Relaxed structures: R-3 NaBiO3(0001) on Cmc21 Si2N2O(100)

2 cells of NaBiO3(0001) on 2 of Si2N2O(100), with [1-210] along [010]; the film is strained by +0.4% and −1.6% in the plane and +0.5% along its normal. The learned potential PET-MAD placed the film on the substrate, for up to three pairs of terminations. DFT then relaxed up to 6 Å on each side of the interface, with the rest of the substrate held and the rest of the film rigid, and the same atoms of each slab alone.

The interface (16 Bi, 40 N, 16 Na, 68 O and 40 Si atoms), relaxed in r2SCAN+rVV10:
180
Lattice="0 5.4893 0 -9.6977 0 0 0 0 57.6" pbc="T T F"
O -9.358 1.614 6.637
O -4.509 1.614 6.637
Si -9.64 1.877 8.105
Si -4.791 1.877 8.105
N -6.482 2.065 8.678
N -1.633 2.065 8.678
N -8.938 3.452 8.702
Si -7.298 3.494 8.664
N -4.09 3.452 8.702
Si -2.449 3.494 8.664
N -6.495 4.841 9.196
N -1.646 4.841 9.196
N -8.952 0.736 9.294
N -4.103 0.736 9.294
Si -7.286 0.851 9.596
Si -2.437 0.851 9.596
Si -9.667 4.72 9.604
Si -4.818 4.72 9.604
O -6.991 1.145 11.169
O -2.143 1.145 11.169
O -9.474 4.321 11.169
O -4.625 4.321 11.169
Si -7.274 0.83 12.738
Si -2.425 0.83 12.738
Si -4.85 4.659 12.738
Si -0.001 4.659 12.738
N -8.948 0.682 13.101
N -4.1 0.682 13.101
N -6.524 4.807 13.101
N -1.675 4.807 13.101
N -6.524 2.062 13.677
N -1.675 2.062 13.677
N -8.948 3.427 13.677
N -4.1 3.427 13.677
Si -4.85 1.915 14.04
Si -0.001 1.915 14.04
Si -7.274 3.575 14.04
Si -2.425 3.575 14.04
O -9.443 1.574 15.608
O -4.594 1.574 15.608
O -7.019 3.915 15.608
O -2.17 3.915 15.608
Si -4.85 1.915 17.175
Si -0.001 1.915 17.175
Si -7.274 3.575 17.175
Si -2.425 3.575 17.175
N -6.524 2.062 17.538
N -1.675 2.062 17.538
N -8.948 3.427 17.538
N -4.1 3.427 17.538
N -8.948 0.682 18.114
N -4.1 0.682 18.114
N -6.524 4.807 18.114
N -1.675 4.807 18.114
Si -7.274 0.83 18.477
Si -2.425 0.83 18.477
Si -4.85 4.659 18.477
Si -0.001 4.659 18.477
O -7.019 1.171 20.045
O -2.17 1.171 20.045
O -9.443 4.319 20.045
O -4.594 4.319 20.045
Si -7.274 0.83 21.613
Si -2.425 0.83 21.613
Si -4.85 4.659 21.613
Si -0.001 4.659 21.613
N -8.948 0.682 21.975
N -4.1 0.682 21.975
N -6.524 4.807 21.975
N -1.675 4.807 21.975
N -6.524 2.062 22.552
N -1.675 2.062 22.552
N -8.948 3.427 22.552
N -4.1 3.427 22.552
Si -4.85 1.915 22.914
Si -0.001 1.915 22.914
Si -7.274 3.575 22.914
Si -2.425 3.575 22.914
O -9.433 1.596 24.488
O -4.538 1.592 24.476
O -7.053 3.943 24.485
O -2.203 3.89 24.488
Si -4.861 1.872 26.047
Si -7.239 3.518 26.05
Si -0.018 1.88 26.067
Si -2.411 3.493 26.053
N -6.533 1.992 26.298
N -1.681 1.995 26.401
N -8.916 3.373 26.466
N -4.085 3.373 26.473
N -1.668 4.763 26.928
N -8.909 0.655 26.964
N -4.066 0.654 26.964
Si -0.029 4.717 27.012
N -6.53 4.778 27.001
Si -4.879 4.706 27.107
Si -2.386 0.816 27.543
Si -7.226 0.887 27.52
O -6.966 1.361 28.941
O -2.112 0.966 29.03
Na -7.035 2.399 31.033
Na -2.186 5.342 31.077
O -7.087 0.384 31.933
O -0.307 0.716 31.901
O -4.038 0.794 31.88
O -2.224 3.191 31.892
O -8.833 3.529 31.897
O -5.197 3.473 31.877
Bi -0.581 2.473 32.973
Bi -5.438 5.214 33.002
Bi -3.796 2.474 33.135
Bi -8.642 5.21 33.192
O -2.142 1.78 34.239
O -5.22 1.405 34.275
O -8.91 1.488 34.29
O -0.385 4.133 34.281
O -4.049 4.223 34.269
O -6.982 4.536 34.305
Na -7.037 2.447 35.307
Na -2.196 5.203 35.301
Na -0.553 2.466 36.168
Na -5.405 5.21 36.179
O -0.663 0.376 37.171
O -3.523 0.669 37.169
O -7.186 0.809 37.185
O -5.512 3.12 37.171
O -8.372 3.413 37.169
O -2.337 3.554 37.185
Bi -3.808 2.458 38.191
Bi -8.657 5.203 38.191
Bi -7.018 2.455 38.547
Bi -2.17 5.199 38.547
O -8.492 1.359 39.551
O -2.455 1.499 39.569
O -5.315 1.791 39.566
O -3.643 4.103 39.551
O -7.304 4.244 39.569
O -0.466 4.535 39.566
Na -0.571 2.452 40.564
Na -5.419 5.196 40.564
Na -3.793 2.462 41.411
Na -8.642 5.206 41.411
O -3.896 0.376 42.409
O -6.756 0.669 42.407
O -0.721 0.809 42.423
O -8.745 3.12 42.409
O -1.907 3.413 42.407
O -5.57 3.554 42.423
Bi -7.041 2.458 43.429
Bi -2.192 5.203 43.429
Bi -0.553 2.455 43.785
Bi -5.402 5.199 43.785
O -2.026 1.359 44.789
O -5.688 1.499 44.807
O -8.547 1.791 44.803
O -6.875 4.103 44.789
O -0.839 4.244 44.807
O -3.699 4.535 44.803
Na -3.803 2.452 45.802
Na -8.652 5.196 45.802
Na -7.025 2.467 46.659
Na -2.176 5.212 46.659
O -7.08 0.391 47.693
O -0.316 0.688 47.688
O -3.977 0.781 47.691
O -2.231 3.136 47.693
O -5.165 3.433 47.688
O -8.826 3.526 47.691
Bi -0.57 2.453 48.799
Bi -5.418 5.197 48.799
Bi -3.78 2.452 48.971
Bi -8.629 5.197 48.971
O -5.209 1.393 50.066
O -8.882 1.456 50.07
O -2.137 1.781 50.07
O -0.36 4.138 50.066
O -4.033 4.201 50.07
O -6.986 4.526 50.07
Na -7.027 2.433 50.83
Na -2.179 5.177 50.83

The strained slab of R-3 NaBiO3(0001) alone (16 Bi, 16 Na and 48 O atoms), relaxed in r2SCAN+rVV10:
80
Lattice="0 5.4893 0 -9.6977 0 0 0 0 33.6" pbc="T T F"
Na -7.045 2.495 6.96
Na -2.197 5.24 6.96
O -7.084 0.4 7.713
O -0.337 0.726 7.714
O -4.015 0.793 7.715
O -2.235 3.145 7.713
O -8.863 3.537 7.715
O -5.186 3.471 7.714
Bi -0.59 2.474 8.809
Bi -5.44 5.22 8.81
Bi -3.802 2.474 8.984
Bi -8.65 5.218 8.984
O -5.241 1.405 10.092
O -8.901 1.49 10.093
O -2.144 1.791 10.088
O -0.392 4.149 10.092
O -4.051 4.236 10.093
O -6.993 4.535 10.089
Na -7.047 2.46 11.123
Na -2.197 5.206 11.123
Na -0.561 2.476 11.988
Na -5.409 5.221 11.988
O -0.669 0.387 12.981
O -3.529 0.679 12.978
O -7.192 0.82 12.995
O -5.518 3.131 12.981
O -8.378 3.424 12.978
O -2.343 3.565 12.995
Bi -3.814 2.469 14
Bi -8.663 5.213 14
Bi -7.024 2.465 14.356
Bi -2.176 5.21 14.356
O -8.498 1.369 15.361
O -2.461 1.51 15.379
O -5.321 1.801 15.375
O -3.649 4.114 15.361
O -7.31 4.255 15.379
O -0.472 4.546 15.375
Na -0.577 2.462 16.374
Na -5.425 5.207 16.374
Na -3.799 2.472 17.221
Na -8.648 5.217 17.221
O -3.902 0.387 18.219
O -6.762 0.679 18.216
O -0.727 0.82 18.233
O -8.751 3.131 18.219
O -1.913 3.424 18.216
O -5.576 3.565 18.233
Bi -7.047 2.469 19.238
Bi -2.198 5.213 19.238
Bi -0.559 2.465 19.594
Bi -5.408 5.21 19.594
O -2.033 1.369 20.599
O -5.694 1.51 20.617
O -8.553 1.801 20.613
O -6.881 4.114 20.599
O -0.845 4.255 20.617
O -3.705 4.546 20.613
Na -3.809 2.462 21.611
Na -8.658 5.207 21.611
Na -7.031 2.478 22.468
Na -2.182 5.222 22.468
O -7.086 0.402 23.503
O -0.322 0.699 23.498
O -3.983 0.792 23.5
O -2.237 3.147 23.503
O -5.171 3.443 23.498
O -8.832 3.536 23.5
Bi -0.576 2.463 24.608
Bi -5.424 5.208 24.608
Bi -3.786 2.463 24.781
Bi -8.635 5.208 24.781
O -5.215 1.403 25.875
O -8.888 1.467 25.879
O -2.143 1.792 25.88
O -0.366 4.148 25.875
O -4.039 4.212 25.879
O -6.992 4.537 25.88
Na -7.034 2.443 26.639
Na -2.185 5.188 26.639
